Relaxed structures from a DFT study of the intrinsic stacking fault on (111) in a random zinc-blende Cd0.917Zn0.083Te alloy

They can include metastable forms and reference structures, such as a clean host or a free molecule. Learned potentials proposed many of the starting structures, and made any amorphous part.

The alloy (Cd66Te72Zn6), relaxed in r2SCAN:
144
Lattice="13.8299 -7.9847 0 0 15.9694 0 -2.305 1.3308 22.6022" pbc="T T T"
Cd 2.315 14.617 0.436
Cd 6.895 -1.308 0.492
Cd 11.518 -1.327 0.48
Cd 0.012 2.652 0.48
Cd 4.65 2.711 0.528
Cd 9.168 2.716 0.509
Cd 2.364 6.627 0.495
Zn 6.915 6.616 0.508
Cd 11.484 6.65 0.499
Cd 4.611 10.618 0.451
Cd 9.185 10.607 0.492
Cd 0.036 10.654 0.452
Te 6.92 6.509 3.201
Te 2.331 -1.329 3.283
Te 6.888 -1.318 3.332
Te 11.493 -1.308 3.317
Te 0.026 2.672 3.318
Te 2.303 6.609 3.337
Te 11.548 6.674 3.339
Te 4.599 10.614 3.291
Te 9.196 10.627 3.327
Te -0.013 10.654 3.294
Te 4.74 2.735 3.368
Te 9.106 2.749 3.356
Cd 11.519 -3.992 4.242
Zn 6.924 4.02 4.208
Cd 4.654 7.925 4.203
Cd 9.171 7.934 4.223
Cd 0 7.984 4.247
Cd 0.042 0.011 4.286
Cd 4.6 0.049 4.291
Cd 9.187 0.053 4.256
Cd 2.352 3.947 4.323
Cd 11.499 3.999 4.257
Cd 2.303 11.974 4.255
Cd 6.886 11.977 4.262
Te 6.925 4.018 6.885
Te 4.624 7.947 7.042
Te 6.866 -3.962 7.098
Te 11.51 -3.989 7.074
Te 9.19 0.032 7.088
Te 0.125 0.066 7.129
Te 4.483 0.079 7.133
Te 11.568 4.014 7.094
Te 0.005 7.946 7.082
Te 9.232 7.999 7.062
Te 2.308 11.96 7.083
Te 2.306 3.814 7.165
Cd 11.567 -6.657 8.017
Cd 9.201 -2.646 8.013
Cd 11.532 1.333 8.021
Cd 6.861 1.391 7.98
Cd 0.022 5.27 8.026
Cd 4.614 5.266 7.967
Cd 9.209 5.315 7.969
Cd 2.32 9.282 8.016
Cd 6.91 9.321 8.015
Cd 4.564 -2.606 8.059
Zn 2.3 1.293 8.068
Cd 0.044 13.352 8.056
Te 9.192 -2.639 10.845
Te 2.303 1.184 10.753
Te 6.904 1.371 10.826
Te 4.622 5.292 10.804
Te 9.241 5.332 10.808
Te 6.889 9.343 10.847
Te 11.539 -6.643 10.856
Te 4.486 -2.583 10.897
Te 11.545 1.35 10.853
Te 0.003 5.282 10.858
Te 2.315 9.28 10.854
Te 0.123 13.374 10.895
Zn 2.3 -1.309 11.744
Cd 9.216 -5.312 11.781
Cd 6.868 -1.301 11.772
Cd 11.528 -1.33 11.784
Cd 0.067 2.605 11.805
Cd 4.543 2.626 11.771
Cd 9.226 2.677 11.799
Cd 2.318 6.606 11.803
Cd 6.92 6.656 11.758
Cd 11.562 6.65 11.776
Cd 0.034 10.676 11.784
Cd 4.579 10.694 11.799
Te 2.301 -1.321 14.425
Te 9.241 -5.305 14.613
Te 6.897 -1.31 14.608
Te 11.528 -1.328 14.615
Te 4.477 2.731 14.617
Te 9.208 2.689 14.634
Te 2.306 6.497 14.645
Te 6.911 6.659 14.588
Te 11.536 6.671 14.612
Te 0.001 10.624 14.616
Te 4.585 10.649 14.633
Te 0.138 2.7 14.656
Cd 11.587 -4.003 15.538
Cd 0.045 -0.005 15.545
Cd 4.56 0.03 15.492
Zn 2.308 3.98 15.544
Cd 6.854 3.992 15.539
Cd 4.578 7.956 15.521
Cd 2.277 12.027 15.545
Cd 6.913 -3.988 15.561
Cd 9.216 0.01 15.558
Cd 11.542 4.008 15.589
Cd 0.039 7.947 15.553
Cd 9.213 7.994 15.552
Te 2.318 3.968 18.218
Te 4.604 0.001 18.328
Te 11.54 -4.025 18.372
Te 9.24 0.016 18.391
Te 6.921 4.007 18.374
Te 11.648 4.066 18.429
Te 0.022 7.986 18.385
Te 4.585 8.009 18.35
Te 9.2 7.992 18.385
Te 2.181 12.046 18.4
Te 6.892 11.972 18.396
Te 0.017 15.818 18.392
Cd 9.228 -2.67 19.319
Cd 2.287 1.323 19.276
Cd 6.904 1.335 19.314
Cd 11.556 1.368 19.325
Cd 0.04 5.297 19.275
Cd 4.582 5.337 19.289
Cd 9.255 5.322 19.32
Cd 11.559 9.262 19.3
Zn 0.009 13.306 19.311
Cd 4.56 13.313 19.303
Cd 6.884 9.302 19.372
Cd 2.306 9.357 19.357
Te 0.026 13.293 21.992
Te 4.604 -2.644 22.138
Te 2.304 1.385 22.121
Te 0.02 5.301 22.119
Te 4.597 5.46 22.14
Te 11.502 9.296 22.138
Te 9.201 -2.684 22.158
Te 11.562 1.311 22.161
Te 6.901 1.369 22.155
Te 9.215 5.311 22.157
Te 2.439 9.237 22.205
Te 6.781 9.232 22.218

The alloy (Cd66Te72Zn6), relaxed in r2SCAN:
144
Lattice="13.8299 -7.9847 0 0 15.9694 0 0 -2.6616 22.6016" pbc="T T T"
Cd 2.314 -1.362 0.442
Cd 9.211 -5.305 0.506
Cd 6.945 -1.271 0.512
Cd 11.484 -1.274 0.521
Cd 4.663 2.64 0.516
Zn 9.216 2.624 0.508
Cd 0.015 2.663 0.469
Cd 13.818 2.68 0.465
Cd 2.318 6.638 0.474
Cd 6.94 6.602 0.471
Cd 11.495 6.61 0.488
Cd 4.585 10.669 0.451
Te 9.228 2.52 3.202
Te 9.194 -5.31 3.344
Te 13.803 -5.304 3.309
Te 2.334 -1.332 3.287
Te 2.281 6.648 3.313
Te 6.914 6.613 3.31
Te 11.506 6.635 3.324
Te 0.035 10.673 3.31
Te 4.62 10.664 3.294
Te 7.043 -1.253 3.357
Te 11.412 -1.243 3.364
Te 4.609 2.619 3.351
Cd 0.006 -0.005 4.229
Zn 9.225 0.03 4.204
Cd 6.966 3.927 4.221
Cd 11.487 3.941 4.213
Cd 4.607 7.982 4.235
Cd 6.901 -3.936 4.289
Cd 11.499 -3.942 4.256
Cd 4.651 -0.053 4.313
Cd 13.802 0.019 4.254
Cd 2.301 3.982 4.266
Cd 9.199 7.983 4.271
Cd 2.336 11.996 4.306
Te 9.227 0.025 6.882
Te 13.822 -7.982 7.063
Te 11.499 -3.962 7.087
Te 6.787 -3.916 7.132
Te 2.311 3.951 7.097
Te 6.93 3.952 7.057
Te 11.54 4.006 7.054
Te 0.041 8.012 7.091
Te 4.613 7.967 7.071
Te 9.175 8.014 7.104
Te 2.425 12.044 7.141
Te 4.608 -0.182 7.157
Cd 11.514 -6.641 8.01
Cd 9.167 -2.603 7.973
Cd 2.329 1.272 8.032
Cd 6.915 1.267 7.969
Cd 11.51 1.325 7.968
Cd 0.008 5.331 8.018
Cd 4.627 5.296 8.021
Cd 9.22 5.327 8.016
Cd 0.036 13.309 8.022
Zn 4.606 -2.699 8.068
Cd 2.352 9.356 8.054
Cd 6.867 9.367 8.058
Te 11.497 -6.633 10.842
Te 4.605 -2.805 10.752
Te 9.206 -2.617 10.819
Te 6.924 1.301 10.806
Te 11.54 1.344 10.806
Te 9.194 5.356 10.849
Te 2.309 1.291 10.863
Te 0.021 5.344 10.85
Te 4.617 5.292 10.86
Te 2.429 9.382 10.892
Te 6.788 9.389 10.897
Te 0.013 13.323 10.86
Zn 4.606 10.67 11.74
Cd 9.172 -5.291 11.756
Cd 2.372 -1.384 11.813
Cd 6.845 -1.366 11.77
Cd 11.531 -1.314 11.788
Cd 4.624 2.618 11.81
Cd 0 2.663 11.779
Cd 9.219 2.67 11.758
Cd 2.336 6.688 11.791
Cd 6.882 6.698 11.814
Cd 11.521 6.666 11.792
Cd 0.036 10.643 11.767
Te 4.609 10.66 14.42
Te 9.202 -5.3 14.591
Te 13.826 -5.329 14.61
Te 6.779 -1.263 14.615
Te 11.519 -1.308 14.622
Te 9.212 2.673 14.588
Te 2.303 6.633 14.622
Te 6.889 6.64 14.648
Te 11.546 6.662 14.623
Te 0.018 10.656 14.603
Te 2.444 -1.291 14.664
Te 4.613 2.504 14.654
Cd 6.87 -3.963 15.492
Cd 0.059 -0.015 15.549
Cd 9.163 -0.001 15.505
Cd 2.334 3.949 15.542
Cd 4.585 8.041 15.536
Cd 9.217 7.996 15.546
Cd 2.351 11.971 15.541
Cd 11.518 -3.984 15.553
Zn 4.615 -0.011 15.554
Cd 6.882 3.949 15.569
Cd 11.528 3.985 15.554
Cd 0.012 8 15.598
Te 4.627 -0.024 18.231
Te 6.921 -3.986 18.329
Te 9.238 0.014 18.337
Te 11.537 -3.971 18.385
Te 0.008 -0.031 18.384
Te 2.305 3.988 18.372
Te 6.887 3.987 18.401
Te 11.519 3.972 18.386
Te 9.194 8.005 18.379
Te 0.107 8.066 18.44
Te 4.485 8.079 18.388
Te 2.318 11.83 18.387
Cd 11.527 -6.65 19.328
Cd 4.595 -2.677 19.266
Cd 9.214 -2.637 19.313
Cd 2.342 1.304 19.281
Cd 6.913 1.294 19.332
Cd 9.212 5.329 19.309
Cd 0.019 5.365 19.324
Cd 4.585 5.384 19.303
Zn 2.304 9.319 19.306
Cd 6.864 9.332 19.318
Cd 0.032 13.254 19.308
Cd 11.539 1.311 19.37
Te 2.282 9.306 21.987
Te 4.616 -2.665 22.11
Te 2.356 1.305 22.125
Te 4.634 5.317 22.142
Te 9.219 5.339 22.144
Te 13.811 5.297 22.147
Te 11.522 -6.614 22.168
Te 9.217 -2.523 22.158
Te 7.042 1.235 22.189
Te 11.392 1.244 22.214
Te -0.001 5.319 22.16
Te 6.913 9.363 22.156

The alloy (Cd66Te72Zn6), relaxed in r2SCAN:
144
Lattice="13.8299 -7.9847 0 0 15.9694 0 2.305 1.3308 22.6027" pbc="T T T"
Cd 13.811 -5.369 0.479
Cd 6.905 -1.321 0.47
Cd 11.513 -1.314 0.504
Cd 4.605 2.653 0.497
Cd 9.251 2.714 0.51
Cd 13.821 2.735 0.485
Cd 6.964 6.63 0.492
Zn 11.529 6.616 0.52
Cd 2.31 6.651 0.466
Cd 9.248 10.603 0.487
Cd 4.586 10.658 0.453
Cd 2.272 14.613 0.454
Te 11.535 6.513 3.209
Te 13.813 -5.343 3.317
Te 6.935 -1.317 3.311
Te 11.501 -1.318 3.342
Te 4.633 2.67 3.329
Te 13.728 2.756 3.335
Te 6.91 6.612 3.336
Te 2.275 6.671 3.306
Te 9.219 10.608 3.322
Te 4.572 10.652 3.294
Te 2.332 14.645 3.301
Te 9.349 2.739 3.357
Cd 13.804 0.061 4.242
Cd 2.298 3.995 4.247
Zn 11.537 4.018 4.194
Cd 9.264 7.915 4.216
Cd 13.797 7.932 4.211
Cd 4.604 7.981 4.247
Cd 6.903 11.969 4.238
Cd 11.509 -3.993 4.272
Cd 4.634 0.008 4.293
Cd 9.213 0.058 4.297
Cd 6.965 3.95 4.321
Cd 2.272 11.99 4.276
Te 11.537 4.014 6.875
Te 11.481 -3.961 7.106
Te 13.804 0.037 7.077
Te 4.73 0.066 7.134
Te 9.095 0.078 7.138
Te 2.293 4 7.077
Te 4.617 7.946 7.082
Te 9.235 7.941 7.053
Te 13.847 7.999 7.051
Te 2.347 12.002 7.105
Te 6.917 11.955 7.073
Te 6.917 3.813 7.164
Cd 13.814 -2.637 8.011
Cd 2.344 1.331 8.02
Cd 11.475 1.39 7.978
Cd 4.637 5.271 8.03
Cd 9.227 5.258 7.969
Cd 13.812 5.319 7.967
Cd 2.314 9.316 8.021
Cd 6.932 9.283 8.019
Cd 11.525 9.319 8.012
Cd 9.17 -2.61 8.056
Zn 6.91 1.293 8.067
Cd 4.661 13.351 8.056
Te 13.799 -2.633 10.842
Te 6.91 1.186 10.753
Te 11.51 1.371 10.824
Te 9.228 5.288 10.806
Te 13.843 5.334 10.806
Te 11.497 9.343 10.845
Te 9.091 -2.587 10.897
Te 2.315 1.343 10.856
Te 4.616 5.284 10.862
Te 2.324 9.331 10.853
Te 6.923 9.279 10.858
Te 4.735 13.371 10.893
Zn 6.909 -1.307 11.745
Cd 13.822 -5.306 11.775
Cd 11.472 -1.302 11.77
Cd 4.674 2.606 11.805
Cd 9.15 2.624 11.776
Cd 13.835 2.677 11.79
Cd 6.93 6.608 11.815
Cd 2.307 6.651 11.786
Cd 11.521 6.657 11.758
Cd 4.641 10.675 11.787
Cd 9.187 10.691 11.806
Cd 2.342 14.632 11.762
Te 6.909 -1.311 14.426
Te 13.851 -5.298 14.606
Te 11.507 -1.311 14.606
Te 9.092 2.733 14.623
Te 13.825 2.686 14.625
Te 2.308 6.642 14.617
Te 11.516 6.66 14.588
Te 4.612 10.622 14.618
Te 9.194 10.643 14.641
Te 2.327 14.649 14.597
Te 4.75 2.7 14.656
Te 6.926 6.503 14.659
Cd 9.173 0.031 15.496
Cd 13.829 0.008 15.549
Zn 6.918 3.981 15.545
Cd 11.475 3.991 15.534
Cd 4.643 7.942 15.549
Cd 13.833 7.993 15.509
Cd 6.888 12.037 15.534
Cd 11.521 -3.988 15.562
Cd 4.65 -0.001 15.552
Cd 2.369 3.969 15.556
Cd 9.197 7.958 15.564
Cd 2.322 11.991 15.589
Te 6.918 3.965 18.217
Te 9.216 -0.001 18.334
Te 13.825 7.99 18.337
Te 11.5 -4 18.398
Te 4.604 -0.141 18.401
Te 13.853 0.015 18.381
Te 2.317 3.936 18.392
Te 11.552 4.007 18.369
Te 4.61 7.981 18.381
Te 9.209 8.01 18.397
Te 2.421 12.056 18.43
Te 6.784 12.071 18.386
Cd 9.169 -2.658 19.314
Cd 13.837 -2.668 19.307
Cd 6.889 1.316 19.266
Cd 11.522 1.334 19.309
Cd 4.639 5.295 19.282
Cd 9.199 5.309 19.275
Cd 13.87 5.347 19.325
Cd 2.324 9.362 19.334
Cd 6.893 9.377 19.307
Zn 4.608 13.315 19.312
Cd 2.313 1.26 19.359
Cd 11.544 9.299 19.373
Te 4.608 13.306 21.994
Te 9.24 -2.677 22.15
Te 13.833 -2.649 22.144
Te 6.886 1.329 22.109
Te 11.522 1.371 22.149
Te 4.598 5.299 22.126
Te 9.215 5.302 22.12
Te 6.95 9.307 22.145
Te 13.829 5.461 22.168
Te 11.662 9.227 22.219
Te 16.005 9.225 22.208
Te 2.298 9.359 22.172

The alloy (Cd66Te72Zn6), relaxed in r2SCAN:
144
Lattice="13.8299 -7.9847 0 0 15.9694 0 0 -2.6616 22.6037" pbc="T T T"
Cd 4.589 -2.655 0.386
Cd 13.813 5.306 0.448
Cd 2.297 9.365 0.447
Cd 9.218 -2.646 0.521
Cd 2.329 1.333 0.488
Cd 6.958 1.353 0.519
Cd 11.469 1.354 0.514
Cd 0.016 5.32 0.461
Cd 4.66 5.33 0.467
Zn 9.212 5.314 0.469
Cd 6.936 9.286 0.489
Cd 11.505 9.269 0.48
Te 4.593 -2.67 3.232
Te 9.217 5.328 3.151
Te 11.521 -6.634 3.317
Te 2.354 1.306 3.325
Te 0.012 5.32 3.303
Te 4.636 5.308 3.303
Te 2.282 9.335 3.292
Te 6.918 9.36 3.325
Te 0 13.271 3.292
Te 9.205 -2.525 3.366
Te 7.023 1.242 3.366
Te 11.397 1.253 3.358
Cd 0.007 -0.016 4.226
Zn 9.216 -0.002 4.249
Cd 13.8 0.009 4.25
Cd 6.964 3.958 4.211
Cd 11.481 3.968 4.205
Cd 4.603 7.991 4.231
Cd 9.211 7.964 4.23
Cd 6.901 -3.929 4.279
Cd 11.501 -3.95 4.253
Cd 4.656 -0.053 4.301
Cd 2.319 3.982 4.258
Cd 2.326 11.988 4.295
Te 9.229 0.001 6.925
Te 13.822 -7.985 7.065
Te 11.493 -3.972 7.089
Te 6.788 -3.92 7.127
Te 4.616 -0.181 7.15
Te 2.31 3.952 7.094
Te 6.923 3.961 7.055
Te 11.543 4.02 7.053
Te 0.038 8.014 7.09
Te 4.604 7.963 7.071
Te 9.174 7.997 7.073
Te 2.429 12.048 7.135
Cd 11.505 -6.655 8.001
Cd 9.165 -2.627 8.004
Cd 2.334 1.271 8.023
Cd 6.917 1.276 7.97
Cd 11.51 1.337 7.966
Cd 0.001 5.33 8.013
Cd 4.62 5.297 8.03
Cd 9.216 5.323 8.024
Cd 6.87 9.356 8.037
Cd 0.043 13.31 8.029
Zn 4.611 -2.697 8.064
Cd 2.348 9.36 8.052
Te 4.609 -2.805 10.748
Te 11.493 -6.638 10.833
Te 9.206 -2.63 10.844
Te 6.922 1.301 10.809
Te 11.542 1.345 10.807
Te 0.017 5.343 10.846
Te 2.311 1.288 10.855
Te 4.615 5.29 10.867
Te 9.193 5.351 10.854
Te 2.427 9.381 10.889
Te 6.79 9.386 10.88
Te 0.017 13.32 10.864
Zn 4.608 10.667 11.728
Cd 9.17 -5.307 11.77
Cd 2.376 -1.385 11.811
Cd 6.844 -1.364 11.775
Cd 11.531 -1.312 11.793
Cd 4.621 2.615 11.814
Cd -0.001 2.658 11.765
Cd 9.22 2.664 11.764
Cd 2.331 6.687 11.789
Cd 6.881 6.701 11.809
Cd 11.521 6.665 11.787
Cd 0.038 10.641 11.774
Te 4.607 10.663 14.407
Te 9.202 -5.31 14.605
Te 6.783 -1.258 14.622
Te 11.516 -1.304 14.629
Te 0.002 2.657 14.596
Te 9.214 2.673 14.595
Te 2.298 6.639 14.622
Te 6.888 6.651 14.644
Te 11.548 6.67 14.618
Te 0.019 10.661 14.608
Te 2.45 -1.285 14.662
Te 4.611 2.511 14.657
Cd 6.865 -3.965 15.482
Cd 11.524 -3.987 15.541
Cd 0.063 -0.01 15.542
Cd 9.164 0.002 15.531
Cd 2.331 3.956 15.545
Cd 11.528 3.996 15.549
Cd 4.581 8.047 15.531
Cd 2.355 11.977 15.539
Zn 4.619 -0.004 15.557
Cd 6.883 3.961 15.556
Cd 0.008 8.004 15.603
Cd 9.219 7.984 15.565
Te 4.631 -0.012 18.233
Te 6.904 -4.004 18.317
Te 11.551 -3.988 18.373
Te 0.013 -0.028 18.376
Te 9.236 0.009 18.365
Te 2.298 3.996 18.376
Te 6.885 4.004 18.388
Te 11.524 3.988 18.38
Te 9.2 7.969 18.401
Te 0.101 8.07 18.445
Te 4.48 8.084 18.383
Te 2.325 11.837 18.385
Cd 11.526 -6.662 19.325
Cd 4.597 -2.664 19.265
Cd 9.212 -2.671 19.268
Cd 2.341 1.31 19.276
Cd 6.911 1.322 19.325
Cd 0.012 5.371 19.33
Cd 4.582 5.392 19.294
Zn 2.3 9.325 19.299
Cd 6.872 9.314 19.307
Cd 0.041 13.26 19.301
Cd 11.541 1.332 19.364
Cd 9.212 5.297 19.355
Te 2.282 9.335 21.97
Te 9.213 -2.672 22.101
Te 4.649 -2.62 22.104
Te 2.345 1.334 22.114
Te 4.604 5.342 22.129
Te 6.932 9.298 22.139
Te 0.017 13.308 22.136
Te 11.515 -6.676 22.16
Te 13.797 -2.632 22.163
Te 7.034 1.381 22.176
Te 11.401 1.388 22.204
Te 9.215 5.175 22.194

The alloy (Cd66Te72Zn6), relaxed in r2SCAN:
144
Lattice="13.8299 -7.9847 0 0 15.9694 0 2.305 1.3308 22.6022" pbc="T T T"
Cd 6.943 1.37 0.437
Cd 2.299 9.359 0.436
Cd 4.585 13.315 0.428
Cd 9.225 -2.668 0.486
Cd 13.846 -2.668 0.466
Cd 2.325 1.332 0.484
Cd 11.488 1.384 0.518
Cd 4.672 5.325 0.488
Zn 9.238 5.292 0.512
Cd 13.793 5.295 0.474
Cd 6.937 9.271 0.481
Cd 11.511 9.262 0.479
Te 9.326 5.233 3.212
Te 9.22 -2.616 3.324
Te 13.83 -2.635 3.307
Te 2.296 1.306 3.32
Te 6.904 1.323 3.27
Te 13.712 5.241 3.326
Te 4.66 5.302 3.327
Te 2.314 9.331 3.28
Te 6.94 9.299 3.314
Te 11.525 9.321 3.315
Te 4.574 13.311 3.279
Te 11.507 1.466 3.362
Cd 13.815 0.049 4.239
Cd 2.312 3.991 4.242
Zn 11.504 4.002 4.192
Cd 9.244 7.904 4.214
Cd 13.81 7.933 4.246
Cd 4.612 7.982 4.246
Cd 6.903 11.986 4.231
Cd 11.519 -3.977 4.267
Cd 4.622 -0.002 4.284
Cd 9.213 0.058 4.29
Cd 6.989 3.963 4.274
Cd 2.266 11.986 4.266
Te 11.52 4.008 6.88
Te 11.479 -3.966 7.104
Te 13.797 0.028 7.078
Te 4.735 0.069 7.128
Te 9.096 0.074 7.135
Te 6.924 3.817 7.128
Te 2.295 3.996 7.078
Te 4.607 7.948 7.084
Te 9.214 7.935 7.056
Te 13.857 8.003 7.085
Te 2.34 12.007 7.1
Te 6.909 11.957 7.072
Cd 13.814 -2.647 8.015
Cd 2.358 1.334 8.039
Cd 11.471 1.385 7.985
Cd 4.644 5.267 8.015
Cd 9.219 5.257 7.983
Cd 13.8 5.313 7.969
Cd 2.303 9.321 8.017
Cd 6.917 9.287 8.025
Cd 11.512 9.311 8.007
Cd 9.167 -2.615 8.052
Zn 6.916 1.301 8.052
Cd 4.654 13.355 8.055
Te 6.912 1.191 10.74
Te 13.8 -2.639 10.844
Te 11.512 1.368 10.83
Te 4.621 5.282 10.849
Te 9.229 5.29 10.815
Te 13.842 5.331 10.809
Te 2.323 9.336 10.848
Te 11.494 9.344 10.843
Te 9.092 -2.586 10.892
Te 2.323 1.347 10.873
Te 6.919 9.284 10.863
Te 4.731 13.375 10.892
Zn 6.91 -1.304 11.731
Cd 13.82 -5.311 11.782
Cd 11.473 -1.306 11.77
Cd 4.685 2.612 11.813
Cd 9.149 2.622 11.776
Cd 13.835 2.676 11.797
Cd 6.927 6.61 11.813
Cd 2.312 6.652 11.768
Cd 11.525 6.661 11.762
Cd 4.637 10.68 11.79
Cd 9.186 10.694 11.808
Cd 2.337 14.632 11.769
Te 6.911 -1.313 14.411
Te 13.849 -5.305 14.615
Te 11.505 -1.32 14.606
Te 9.085 2.728 14.622
Te 13.821 2.685 14.631
Te 2.308 6.646 14.599
Te 11.517 6.662 14.593
Te 4.603 10.627 14.622
Te 9.189 10.645 14.643
Te 2.318 14.649 14.604
Te 4.757 2.706 14.663
Te 6.917 6.502 14.656
Cd 4.654 -0.004 15.534
Cd 9.171 0.024 15.491
Cd 13.828 0.002 15.541
Cd 2.369 3.977 15.542
Cd 11.466 3.99 15.526
Cd 4.636 7.945 15.546
Cd 9.188 7.955 15.549
Cd 13.829 7.991 15.54
Cd 6.881 12.04 15.535
Cd 11.52 -3.995 15.572
Zn 6.925 3.987 15.56
Cd 2.315 11.994 15.603
Te 6.943 3.983 18.237
Te 9.217 -0.009 18.327
Te 11.502 -4.011 18.41
Te 4.626 -0.144 18.38
Te 13.858 0.002 18.372
Te 2.329 3.96 18.376
Te 11.54 3.998 18.36
Te 4.604 7.988 18.376
Te 9.194 8.009 18.38
Te 13.829 7.99 18.371
Te 2.411 12.063 18.446
Te 6.78 12.079 18.388
Cd 9.172 -2.663 19.313
Cd 13.839 -2.676 19.311
Cd 2.348 1.279 19.305
Cd 6.898 1.323 19.252
Cd 11.528 1.323 19.285
Cd 4.653 5.304 19.283
Cd 9.224 5.331 19.315
Cd 13.846 5.332 19.333
Cd 2.317 9.363 19.329
Cd 6.887 9.384 19.291
Zn 4.603 13.322 19.314
Cd 11.52 9.284 19.373
Te 4.58 13.334 21.991
Te 9.221 -2.687 22.146
Te 13.834 -2.697 22.144
Te 2.323 1.316 22.14
Te 11.537 1.322 22.119
Te 6.938 1.358 22.089
Te 4.658 5.329 22.123
Te 6.909 9.323 22.124
Te 9.354 5.4 22.166
Te 13.707 5.387 22.17
Te 11.528 9.147 22.214
Te 2.271 9.34 22.161

The alloy (Cd66Te72Zn6), relaxed in r2SCAN:
144
Lattice="13.8299 -7.9847 0 0 15.9694 0 -2.305 1.3308 22.6026" pbc="T T T"
Cd 2.32 1.337 0.435
Cd 2.298 9.353 0.436
Cd -0.025 13.298 0.447
Cd 4.584 13.317 0.43
Cd 9.219 -2.673 0.48
Cd 6.932 1.392 0.512
Cd 11.489 1.365 0.479
Cd 0.027 5.309 0.479
Cd 4.673 5.313 0.515
Zn 9.184 5.299 0.505
Cd 6.934 9.274 0.481
Cd 11.512 9.258 0.491
Te 9.093 5.246 3.201
Te 4.6 -2.616 3.281
Te 9.216 -2.635 3.316
Te 2.3 1.325 3.267
Te 11.532 1.328 3.314
Te 0.054 5.296 3.323
Te 2.33 9.314 3.278
Te 6.919 9.326 3.316
Te 11.519 9.283 3.328
Te -0.014 13.303 3.292
Te 6.896 1.469 3.357
Te 4.721 5.241 3.363
Cd 11.533 -3.995 4.24
Zn 6.934 4.002 4.205
Cd 11.465 4.015 4.212
Cd 4.628 7.946 4.239
Cd 9.199 7.912 4.222
Cd 0.024 7.978 4.244
Cd 2.309 11.98 4.248
Cd 6.895 -3.968 4.254
Cd 0.023 -0.005 4.281
Cd 4.604 0.047 4.282
Cd 9.19 0.047 4.251
Cd 2.359 3.948 4.312
Te 6.941 4.004 6.89
Te 6.867 -3.963 7.094
Te 11.517 -3.991 7.077
Te 9.189 0.023 7.088
Te 0.128 0.068 7.126
Te 4.492 0.074 7.129
Te 11.558 4.029 7.059
Te 0.006 7.948 7.083
Te 4.603 7.949 7.077
Te 9.246 7.992 7.065
Te 2.306 11.958 7.082
Te 2.313 3.813 7.158
Cd 11.574 -6.658 8.026
Cd 9.204 -2.654 8.014
Cd 11.527 1.348 7.996
Cd 6.868 1.381 7.993
Cd 0.03 5.271 8.025
Cd 4.625 5.257 7.966
Cd 9.211 5.314 7.986
Cd 2.304 9.292 8.045
Cd 6.913 9.315 8.003
Cd 0.037 13.352 8.042
Cd 4.564 -2.61 8.059
Zn 2.308 1.292 8.059
Te 2.304 1.186 10.745
Te 9.19 -2.641 10.843
Te 6.903 1.367 10.836
Te 11.544 1.356 10.833
Te 4.623 5.288 10.804
Te 9.238 5.332 10.82
Te 6.89 9.344 10.84
Te 11.541 -6.641 10.863
Te 4.484 -2.587 10.896
Te 0.007 5.284 10.856
Te 2.307 9.286 10.878
Te 0.12 13.374 10.882
Zn 2.298 -1.309 11.731
Cd 9.214 -5.312 11.784
Cd 6.866 -1.308 11.774
Cd 11.527 -1.324 11.764
Cd 0.072 2.608 11.806
Cd 4.54 2.625 11.776
Cd 9.229 2.673 11.799
Cd 2.322 6.605 11.809
Cd 11.565 6.65 11.774
Cd 6.914 6.661 11.76
Cd 0.021 10.685 11.792
Cd 4.582 10.692 11.809
Te 2.302 -1.318 14.411
Te 9.243 -5.307 14.616
Te 6.899 -1.321 14.609
Te 11.525 -1.331 14.596
Te 4.48 2.729 14.621
Te 9.215 2.683 14.634
Te 6.908 6.66 14.591
Te 11.544 6.666 14.609
Te -0.011 10.632 14.623
Te 4.585 10.645 14.644
Te 0.146 2.703 14.657
Te 2.311 6.499 14.652
Cd 11.591 -4.001 15.533
Cd 0.051 -0.003 15.539
Cd 4.562 0.024 15.486
Cd 6.862 3.989 15.53
Cd 0.031 7.946 15.534
Cd 4.581 7.955 15.549
Cd 9.219 7.987 15.539
Cd 2.274 12.035 15.535
Cd 9.217 0.003 15.553
Zn 2.314 3.984 15.552
Cd 11.532 4.013 15.615
Cd 6.915 11.973 15.575
Te 2.324 3.976 18.227
Te 4.602 -0.012 18.322
Te 11.545 -4.015 18.367
Te 9.234 0.006 18.385
Te 6.931 3.998 18.365
Te -0.006 7.992 18.364
Te 4.581 8.008 18.38
Te 9.211 7.984 18.37
Te 6.892 11.96 18.412
Te 2.166 12.07 18.388
Te 0.019 15.826 18.384
Te 11.619 4.083 18.459
Cd 9.228 -2.674 19.321
Cd 2.292 1.324 19.263
Cd 6.899 1.326 19.3
Cd 11.537 1.375 19.32
Cd 0.041 5.311 19.27
Cd 4.602 5.324 19.295
Cd 11.561 9.269 19.277
Cd 2.275 9.376 19.302
Zn -0.008 13.319 19.312
Cd 4.556 13.304 19.307
Cd 9.226 5.337 19.367
Cd 6.907 9.286 19.373
Te -0.024 13.328 21.987
Te 11.535 -6.657 22.109
Te 6.894 1.327 22.136
Te 2.344 1.363 22.101
Te 0.054 5.34 22.11
Te 4.722 5.388 22.143
Te 2.299 9.309 22.137
Te 4.605 13.281 22.138
Te 9.227 -2.697 22.157
Te 11.499 1.342 22.151
Te 9.081 5.398 22.208
Te 6.913 9.153 22.213
